Relaxed surfaces of Ba6IrSc2Ni3O18 (R-3m)

Miller indices refer to the conventional cell with roughly a = 5.7 Å, c = 44.2 Å. A slab's termination, or an adsorbate's site, needn't be the most stable one. Unless it was free, the lattice is the bulk crystal's, which may come from another functional.

A (01-12) slab (24 Ba, 4 Ir, 12 Ni, 72 O and 8 Sc atoms), relaxed in r2SCAN+U:
120
Lattice="5.763 0 0 0 14.6883 0 0 0 34.3226" pbc="T T F"
Ba 0 6.26 8.181
O 0 13.495 8.223
Ba 2.881 13.592 8.195
O 2.881 6.448 8.26
O 1.561 4.065 8.383
O 4.202 4.065 8.383
Sc 2.881 2.569 8.697
O 1.436 1.021 9.06
O 4.327 1.021 9.06
Ba 0 10.774 9.223
O 2.881 11.209 9.183
Ni 2.881 4.964 9.341
O 1.62 8.629 9.448
O 4.143 8.629 9.448
Ir 0 14.614 9.751
Ni 2.881 7.318 9.876
O 1.621 5.993 10.343
O 4.142 5.993 10.343
Ni 2.881 9.671 10.376
O 2.881 3.407 10.503
O 1.39 13.472 10.537
O 4.373 13.472 10.537
Ba 0 3.675 10.713
Sc 2.881 12.123 11.074
O 0 0.92 11.43
O 1.549 10.576 11.381
O 4.214 10.576 11.381
O 2.881 8.198 11.538
Ba 2.881 1.052 11.757
Ba 0 8.066 11.799
Ba 2.881 5.314 12.821
Ba 0 12.418 12.828
O 0 5.346 13.062
O 2.881 12.572 13.085
O 1.319 2.922 13.172
O 4.444 2.922 13.172
Sc 0 1.366 13.502
Ba 2.881 9.707 13.843
O 1.504 0.005 14.031
O 4.259 0.005 14.031
O 0 10.004 14.083
Ni 0 3.825 14.17
O 1.245 7.506 14.302
O 4.518 7.506 14.302
Ni 0 6.178 14.733
Ir 2.881 13.538 14.737
O 1.243 4.85 15.16
O 4.52 4.85 15.16
O 0 2.35 15.347
Ni 0 8.535 15.282
O 1.506 12.373 15.42
O 4.257 12.373 15.42
Ba 2.881 2.666 15.595
Sc 0 11.002 15.903
O 1.319 9.447 16.272
O 4.444 9.447 16.272
O 0 7.02 16.403
O 2.881 14.5 16.386
Ba 0 0.02 16.637
Ba 2.881 7.038 16.635
Ba 0 4.255 17.687
Ba 2.881 11.274 17.685
O 2.881 4.273 17.919
O 0 11.482 17.936
O 1.563 1.846 18.051
O 4.2 1.846 18.051
Sc 2.881 0.292 18.419
Ba 0 8.627 18.727
O 1.375 13.609 18.902
O 4.387 13.609 18.902
Ni 2.881 2.758 19.04
O 2.881 8.944 18.975
O 1.638 6.444 19.162
O 4.125 6.444 19.162
Ni 2.881 5.115 19.589
Ir 0 12.444 19.585
O 1.636 3.788 20.019
O 4.127 3.788 20.019
O 2.881 1.29 20.239
Ni 2.881 7.468 20.152
O 1.378 11.288 20.291
O 4.385 11.288 20.291
Ba 0 1.586 20.479
Sc 2.881 9.927 20.82
O 1.563 8.371 21.15
O 4.2 8.371 21.15
O 0 13.41 21.237
O 2.881 5.948 21.26
Ba 0 5.979 21.501
Ba 2.881 13.564 21.494
Ba 2.881 3.227 22.522
Ba 0 10.241 22.565
O 0 3.095 22.784
O 1.333 0.718 22.941
O 4.43 0.718 22.941
O 2.881 10.373 22.892
Sc 0 13.859 23.247
Ba 2.881 7.618 23.609
O 0 7.886 23.819
O 1.491 12.51 23.785
O 4.272 12.51 23.785
Ni 0 1.623 23.946
O 1.261 5.3 23.978
O 4.502 5.3 23.978
Ni 0 3.975 24.446
Ir 2.881 11.368 24.571
O 1.262 2.665 24.874
O 4.501 2.665 24.874
Ni 0 6.33 24.981
O 0 0.084 25.139
Ba 2.881 0.52 25.099
O 1.446 10.272 25.262
O 4.317 10.272 25.262
Sc 0 8.724 25.625
O 1.321 7.228 25.939
O 4.442 7.228 25.939
O 0 4.846 26.061
Ba 2.881 5.032 26.14
Ba 0 12.389 26.127
O 2.881 12.486 26.099

A (10-11) slab (36 Ba, 6 Ir, 18 Ni, 108 O and 12 Sc atoms), relaxed in r2SCAN+U with the first 90 atoms held:
180
Lattice="11.5259 0 0 2.8815 14.4029 0 0 0 31.6957" pbc="T T F"
Ni 5.763 5.098 12.131
Ni 11.526 5.098 12.131
O 4.448 11.083 12.2
O 7.078 11.083 12.2
O 10.211 11.083 12.2
O 12.841 11.083 12.2
Sc 5.763 2.583 12.424
Sc 11.526 2.583 12.424
O 4.517 6.39 12.705
O 7.009 6.39 12.705
O 10.279 6.39 12.705
O 12.772 6.39 12.705
Ba 2.881 13.256 12.857
Ba 8.644 13.256 12.857
O 5.763 13.708 12.894
O 11.526 13.708 12.894
O 5.763 8.839 13.145
O 11.526 8.839 13.145
O 1.518 1.575 13.423
O 4.245 1.575 13.423
O 7.281 1.575 13.423
O 10.008 1.575 13.423
Ba 2.881 8.917 13.362
Ba 8.644 8.917 13.362
O 5.763 4.16 13.769
O 11.526 4.16 13.769
Ba 2.881 4.455 13.881
Ba 8.644 4.455 13.881
Ir 2.881 0.576 14.332
Ir 8.644 0.576 14.332
Ba 5.763 11.1 14.783
Ba 11.526 11.1 14.783
O 2.881 11.396 14.895
O 8.644 11.396 14.895
O 4.399 13.981 15.241
O 7.127 13.981 15.241
O 10.162 13.981 15.241
O 12.89 13.981 15.241
Ba 5.763 6.639 15.302
Ba 11.526 6.639 15.302
O 2.881 6.717 15.519
O 8.644 6.717 15.519
O 2.881 1.848 15.77
O 8.644 1.848 15.77
Ba 5.763 2.3 15.806
Ba 11.526 2.3 15.806
O 4.128 9.166 15.958
O 7.398 9.166 15.958
O 9.891 9.166 15.958
O 13.161 9.166 15.958
Sc 2.881 12.973 16.24
Sc 8.644 12.973 16.24
O 1.567 4.473 16.464
O 4.196 4.473 16.464
O 7.33 4.473 16.464
O 9.959 4.473 16.464
Ni 2.881 10.458 16.532
Ni 8.644 10.458 16.532
Ni 2.881 8.066 16.811
Ni 8.644 8.066 16.811
Ni 2.881 5.674 17.089
Ni 8.644 5.674 17.089
O 4.196 11.659 17.157
O 7.33 11.659 17.157
O 9.959 11.659 17.157
O 13.093 11.659 17.157
Sc 2.881 3.159 17.381
Sc 8.644 3.159 17.381
O 1.635 6.967 17.663
O 4.128 6.967 17.663
O 7.398 6.967 17.663
O 9.891 6.967 17.663
Ba 5.763 13.832 17.815
Ba 11.526 13.832 17.815
O 2.881 14.284 17.852
O 8.644 14.284 17.852
O 2.881 9.415 18.103
O 8.644 9.415 18.103
Ba 5.763 9.493 18.319
Ba 11.526 9.493 18.319
O 1.364 2.152 18.38
O 4.399 2.152 18.38
O 7.127 2.152 18.38
O 10.162 2.152 18.38
O 2.881 4.736 18.726
O 8.644 4.736 18.726
Ba 5.763 5.032 18.838
Ba 11.526 5.032 18.838
Ir 5.763 1.153 19.289
Ir 11.526 1.153 19.289
O 2.889 12.916 8.092
O 8.652 12.916 8.092
Ba 5.765 13.005 8.109
Ba 11.527 13.005 8.109
O 1.412 0.794 8.526
O 4.358 0.808 8.548
O 7.175 0.794 8.526
O 10.121 0.808 8.547
Ir 2.886 14.383 9.331
Ir 8.649 14.383 9.331
O 5.761 10.893 9.887
O 11.524 10.893 9.887
Ba 2.881 10.641 10.031
Ba 8.644 10.641 10.031
O 7.309 13.349 10.356
O 13.072 13.349 10.356
O 4.221 13.358 10.359
O 9.984 13.358 10.359
Ba 2.881 6.065 10.593
O 5.763 6.135 10.592
Ba 8.644 6.065 10.593
O 11.526 6.135 10.592
O 5.762 1.225 10.828
O 11.525 1.225 10.827
Ba 2.884 1.752 10.774
Ba 8.647 1.752 10.774
O 4.494 8.594 11.013
O 7.031 8.594 11.012
O 10.257 8.594 11.013
O 12.794 8.594 11.012
Sc 5.765 12.411 11.314
Sc 11.528 12.411 11.314
Ni 5.762 9.876 11.546
Ni 11.525 9.876 11.546
O 1.362 3.91 11.553
O 4.401 3.911 11.553
O 7.125 3.91 11.553
O 10.164 3.911 11.553
Ni 5.763 7.493 11.834
Ni 11.526 7.493 11.834
Ba 2.882 11.778 19.716
Ba 8.645 11.778 19.716
O 5.751 11.979 19.794
O 11.514 11.979 19.794
O 1.412 0.195 20.176
O 4.347 0.201 20.175
O 7.175 0.195 20.176
O 10.11 0.201 20.175
Ba 2.892 7.357 20.195
Ba 8.655 7.357 20.195
O 5.778 7.146 20.541
O 11.541 7.146 20.541
Ba 2.852 2.829 20.558
Ba 8.615 2.829 20.558
O 5.778 2.39 20.787
O 11.541 2.39 20.787
O 7.033 9.676 20.841
O 12.795 9.676 20.841
O 4.508 9.634 20.885
O 10.271 9.634 20.885
Sc 5.758 13.423 21.156
Sc 11.521 13.423 21.156
Ni 5.764 10.968 21.441
Ni 11.527 10.968 21.44
O 1.308 4.886 21.502
O 7.071 4.886 21.502
O 4.219 4.687 21.696
O 9.982 4.687 21.696
Ni 5.815 8.583 21.781
Ni 11.578 8.583 21.781
O 4.447 12.148 22.023
O 10.21 12.148 22.023
O 7.081 12.156 22.01
O 12.844 12.156 22.01
Ni 5.827 6.194 22.183
Ni 11.59 6.194 22.183
Sc 5.733 3.734 22.336
Sc 11.496 3.734 22.336
O 7.2 7.637 22.622
O 12.963 7.637 22.622
O 4.584 7.512 22.69
O 10.347 7.512 22.69
O 5.794 9.973 22.976
O 11.557 9.973 22.976
Ba 2.875 10.172 22.992
Ba 8.639 10.172 22.992
Ba 2.878 5.86 23.616
Ba 8.641 5.86 23.616
O 5.884 5.074 23.812
O 11.647 5.074 23.812

A (10-11) slab (36 Ba, 6 Ir, 18 Ni, 108 O and 12 Sc atoms), relaxed in r2SCAN+U with the first 90 atoms held:
180
Lattice="11.5259 0 0 2.8815 14.4029 0 0 0 31.6957" pbc="T T F"
Ni 5.763 5.098 12.131
Ni 11.526 5.098 12.131
O 4.448 11.083 12.2
O 7.078 11.083 12.2
O 10.211 11.083 12.2
O 12.841 11.083 12.2
Sc 5.763 2.583 12.424
Sc 11.526 2.583 12.424
O 4.517 6.39 12.705
O 7.009 6.39 12.705
O 10.279 6.39 12.705
O 12.772 6.39 12.705
Ba 2.881 13.256 12.857
Ba 8.644 13.256 12.857
O 5.763 13.708 12.894
O 11.526 13.708 12.894
O 5.763 8.839 13.145
O 11.526 8.839 13.145
O 1.518 1.575 13.423
O 4.245 1.575 13.423
O 7.281 1.575 13.423
O 10.008 1.575 13.423
Ba 2.881 8.917 13.362
Ba 8.644 8.917 13.362
O 5.763 4.16 13.769
O 11.526 4.16 13.769
Ba 2.881 4.455 13.881
Ba 8.644 4.455 13.881
Ir 2.881 0.576 14.332
Ir 8.644 0.576 14.332
Ba 5.763 11.1 14.783
Ba 11.526 11.1 14.783
O 2.881 11.396 14.895
O 8.644 11.396 14.895
O 4.399 13.981 15.241
O 7.127 13.981 15.241
O 10.162 13.981 15.241
O 12.89 13.981 15.241
Ba 5.763 6.639 15.302
Ba 11.526 6.639 15.302
O 2.881 6.717 15.519
O 8.644 6.717 15.519
O 2.881 1.848 15.77
O 8.644 1.848 15.77
Ba 5.763 2.3 15.806
Ba 11.526 2.3 15.806
O 4.128 9.166 15.958
O 7.398 9.166 15.958
O 9.891 9.166 15.958
O 13.161 9.166 15.958
Sc 2.881 12.973 16.24
Sc 8.644 12.973 16.24
O 1.567 4.473 16.464
O 4.196 4.473 16.464
O 7.33 4.473 16.464
O 9.959 4.473 16.464
Ni 2.881 10.458 16.532
Ni 8.644 10.458 16.532
Ni 2.881 8.066 16.811
Ni 8.644 8.066 16.811
Ni 2.881 5.674 17.089
Ni 8.644 5.674 17.089
O 4.196 11.659 17.157
O 7.33 11.659 17.157
O 9.959 11.659 17.157
O 13.093 11.659 17.157
Sc 2.881 3.159 17.381
Sc 8.644 3.159 17.381
O 1.635 6.967 17.663
O 4.128 6.967 17.663
O 7.398 6.967 17.663
O 9.891 6.967 17.663
Ba 5.763 13.832 17.815
Ba 11.526 13.832 17.815
O 2.881 14.284 17.852
O 8.644 14.284 17.852
O 2.881 9.415 18.103
O 8.644 9.415 18.103
Ba 5.763 9.493 18.319
Ba 11.526 9.493 18.319
O 1.364 2.152 18.38
O 4.399 2.152 18.38
O 7.127 2.152 18.38
O 10.162 2.152 18.38
O 2.881 4.736 18.726
O 8.644 4.736 18.726
Ba 5.763 5.032 18.838
Ba 11.526 5.032 18.838
Ir 5.763 1.153 19.289
Ir 11.526 1.153 19.289
Ba 5.766 13.119 8.098
Ba 11.528 13.119 8.098
O 2.853 12.931 8.162
O 8.616 12.931 8.162
O 4.311 0.832 8.529
O 10.075 0.832 8.528
O 1.317 0.903 8.477
O 7.08 0.903 8.477
Ir 5.76 0 9.343
Ir 11.523 0 9.342
O 5.762 10.895 9.892
O 11.525 10.895 9.892
Ba 2.876 10.635 10.036
Ba 8.639 10.635 10.036
O 4.327 13.457 10.326
O 10.09 13.457 10.326
O 7.317 13.364 10.379
O 13.08 13.364 10.379
Ba 2.884 6.065 10.589
O 5.763 6.135 10.593
Ba 8.647 6.065 10.589
O 11.526 6.135 10.593
Ba 2.885 1.728 10.72
Ba 8.647 1.727 10.72
O 5.721 1.201 10.832
O 11.484 1.201 10.832
O 4.494 8.593 11.012
O 7.032 8.594 11.013
O 10.257 8.593 11.012
O 12.795 8.594 11.013
Sc 5.768 12.422 11.298
Sc 11.531 12.422 11.298
O 1.353 3.902 11.546
O 7.116 3.902 11.546
Ni 5.763 9.881 11.546
Ni 11.526 9.881 11.546
O 4.402 3.911 11.555
O 10.165 3.911 11.555
Ni 5.763 7.495 11.834
Ni 11.526 7.495 11.834
Ba 2.881 11.778 19.713
Ba 8.644 11.778 19.713
O 5.75 11.977 19.795
O 11.513 11.977 19.795
O 1.413 0.195 20.178
O 4.347 0.201 20.175
O 7.175 0.195 20.178
O 10.11 0.201 20.175
Ba 2.891 7.357 20.192
Ba 8.654 7.357 20.192
O 5.777 7.146 20.542
O 11.54 7.146 20.542
Ba 2.854 2.83 20.556
Ba 8.617 2.83 20.556
O 5.777 2.39 20.789
O 11.54 2.391 20.788
O 7.032 9.674 20.843
O 12.795 9.674 20.843
O 4.508 9.633 20.886
O 10.271 9.633 20.886
Sc 5.757 13.423 21.156
Sc 11.52 13.423 21.156
Ni 5.764 10.967 21.442
Ni 11.527 10.967 21.442
O 1.31 4.887 21.505
O 7.073 4.887 21.505
O 4.224 4.694 21.692
O 9.987 4.694 21.692
Ni 5.813 8.582 21.781
Ni 11.576 8.582 21.781
O 4.447 12.147 22.024
O 10.21 12.147 22.024
O 7.081 12.155 22.011
O 12.844 12.155 22.011
Ni 5.825 6.193 22.182
Ni 11.588 6.193 22.183
Sc 5.734 3.734 22.334
Sc 11.497 3.734 22.334
O 7.194 7.632 22.622
O 12.957 7.632 22.623
O 4.582 7.511 22.69
O 10.345 7.511 22.69
O 5.794 9.972 22.977
O 11.557 9.972 22.977
Ba 2.876 10.175 22.991
Ba 8.639 10.175 22.991
Ba 2.879 5.858 23.617
Ba 8.642 5.858 23.617
O 5.882 5.072 23.813
O 11.645 5.072 23.813
